Relaxed structures: Cu3AsS4

In Cu3AsS4, one As atom in 4 was replaced by Cd, Au or Pb. All runs used one cell of 32 atoms, in which the atoms and the lattice relaxed.

Cd substituting for As in Cu3AsS4 (I-42m), 1 in 4, relaxed in r2SCAN:
{"group": "I-4m2", "cell": {"a": 7.442, "c": 21.247}, "sites": [["As", "2a", 0, 0, 0], ["As", "2c", 0, 0.5, 0.25], ["As", "2d", 0, 0.5, 0.75], ["Cd", "2b", 0, 0, 0.5], ["Cu", "4e", 0, 0, 0.2561], ["Cu", "4f", 0, 0.5, 0.5024], ["Cu", "16j", 0.2433, 0.2484, 0.8738], ["S", "8i", 0, 0.2428, 0.8087], ["S", "8i", 0, 0.2498, 0.0627], ["S", "8i", 0, 0.2561, 0.3163], ["S", "8i", 0, 0.2664, 0.5695]]}

Cd substituting for As in Cu3AsS4 (I-42m), 1 in 4, relaxed in PBEsol:
{"group": "I-4m2", "cell": {"a": 7.392, "c": 21.057}, "sites": [["As", "2a", 0, 0, 0], ["As", "2c", 0, 0.5, 0.25], ["As", "2d", 0, 0.5, 0.75], ["Cd", "2b", 0, 0, 0.5], ["Cu", "4e", 0, 0, 0.256], ["Cu", "4f", 0, 0.5, 0.5015], ["Cu", "16j", 0.2433, 0.2478, 0.8739], ["S", "8i", 0, 0.2387, 0.81], ["S", "8i", 0, 0.2517, 0.3171], ["S", "8i", 0, 0.2541, 0.0636], ["S", "8i", 0, 0.2674, 0.5693]]}

Cd substituting for As in Cu3AsS4 (I-42m), 1 in 4, relaxed in HSE06:
{"group": "I-4m2", "cell": {"a": 7.469, "c": 21.439}, "sites": [["As", "2a", 0, 0, 0], ["As", "2c", 0, 0.5, 0.25], ["As", "2d", 0, 0.5, 0.75], ["Cd", "2b", 0, 0, 0.5], ["Cu", "4e", 0, 0, 0.2572], ["Cu", "4f", 0, 0.5, 0.5048], ["Cu", "16j", 0.2421, 0.2501, 0.8729], ["S", "8i", 0, 0.2414, 0.0611], ["S", "8i", 0, 0.2497, 0.8063], ["S", "8i", 0, 0.2645, 0.5701], ["S", "8i", 0, 0.2645, 0.3147]]}

Au substituting for As in Cu3AsS4 (I-42m), 1 in 4, relaxed in r2SCAN:
{"group": "I-4m2", "cell": {"a": 7.453, "c": 21.006}, "sites": [["As", "2a", 0, 0, 0], ["As", "2c", 0, 0.5, 0.25], ["As", "2d", 0, 0.5, 0.75], ["Au", "2b", 0, 0, 0.5], ["Cu", "4e", 0, 0, 0.2543], ["Cu", "4f", 0, 0.5, 0.5037], ["Cu", "16j", 0.2445, 0.2517, 0.8747], ["S", "8i", 0, 0.2456, 0.8104], ["S", "8i", 0, 0.2489, 0.0626], ["S", "8i", 0, 0.2546, 0.3158], ["S", "8i", 0, 0.2601, 0.5665]]}

Au substituting for As in Cu3AsS4 (I-42m), 1 in 4, relaxed in PBEsol:
{"group": "I-4m2", "cell": {"a": 7.404, "c": 20.827}, "sites": [["As", "2a", 0, 0, 0], ["As", "2c", 0, 0.5, 0.25], ["As", "2d", 0, 0.5, 0.75], ["Au", "2b", 0, 0, 0.5], ["Cu", "4e", 0, 0, 0.2536], ["Cu", "4f", 0, 0.5, 0.5027], ["Cu", "16j", 0.2452, 0.2507, 0.8749], ["S", "8i", 0, 0.2418, 0.8119], ["S", "8i", 0, 0.2496, 0.3164], ["S", "8i", 0, 0.254, 0.0634], ["S", "8i", 0, 0.2607, 0.5662]]}

Au substituting for As in Cu3AsS4 (I-42m), 1 in 4, relaxed in HSE06:
{"group": "I-4m2", "cell": {"a": 7.482, "c": 21.176}, "sites": [["As", "2a", 0, 0, 0], ["As", "2c", 0, 0.5, 0.25], ["As", "2d", 0, 0.5, 0.75], ["Au", "2b", 0, 0, 0.5], ["Cu", "4e", 0, 0, 0.2554], ["Cu", "4f", 0, 0.5, 0.5065], ["Cu", "16j", 0.2429, 0.2517, 0.8742], ["S", "8i", 0, 0.2414, 0.061], ["S", "8i", 0, 0.2532, 0.8083], ["S", "8i", 0, 0.2556, 0.5669], ["S", "8i", 0, 0.2635, 0.314]]}

Pb substituting for As in Cu3AsS4 (I-42m), 1 in 4, relaxed in r2SCAN:
{"group": "I-4m2", "cell": {"a": 7.483, "c": 21.227}, "sites": [["As", "2a", 0, 0, 0], ["As", "2c", 0, 0.5, 0.25], ["As", "2d", 0, 0.5, 0.75], ["Cu", "4e", 0, 0, 0.2556], ["Cu", "4f", 0, 0.5, 0.5005], ["Cu", "16j", 0.2442, 0.2451, 0.8727], ["Pb", "2b", 0, 0, 0.5], ["S", "8i", 0, 0.2447, 0.8087], ["S", "8i", 0, 0.2486, 0.0629], ["S", "8i", 0, 0.2567, 0.3152], ["S", "8i", 0, 0.2711, 0.5708]]}

Pb substituting for As in Cu3AsS4 (I-42m), 1 in 4, relaxed in PBEsol:
{"group": "I-4m2", "cell": {"a": 7.437, "c": 21.05}, "sites": [["As", "2a", 0, 0, 0], ["As", "2c", 0, 0.5, 0.25], ["As", "2d", 0, 0.5, 0.75], ["Cu", "4e", 0, 0, 0.2557], ["Cu", "4f", 0, 0.5, 0.0002], ["Cu", "16j", 0.2441, 0.245, 0.8728], ["Pb", "2b", 0, 0, 0.5], ["S", "8i", 0, 0.2395, 0.8097], ["S", "8i", 0, 0.252, 0.3162], ["S", "8i", 0, 0.2531, 0.0638], ["S", "8i", 0, 0.2744, 0.5712]]}

Pb substituting for As in Cu3AsS4 (I-42m), 1 in 4, relaxed in HSE06:
{"group": "I-4m2", "cell": {"a": 7.528, "c": 21.302}, "sites": [["As", "2a", 0, 0, 0], ["As", "2c", 0, 0.5, 0.25], ["As", "2d", 0, 0.5, 0.75], ["Cu", "4e", 0, 0, 0.2557], ["Cu", "4f", 0, 0.5, 0.5023], ["Cu", "16j", 0.2437, 0.2455, 0.8728], ["Pb", "2b", 0, 0, 0.5], ["S", "8i", 0, 0.2409, 0.0612], ["S", "8i", 0, 0.253, 0.8073], ["S", "8i", 0, 0.2646, 0.3135], ["S", "8i", 0, 0.2647, 0.57]]}
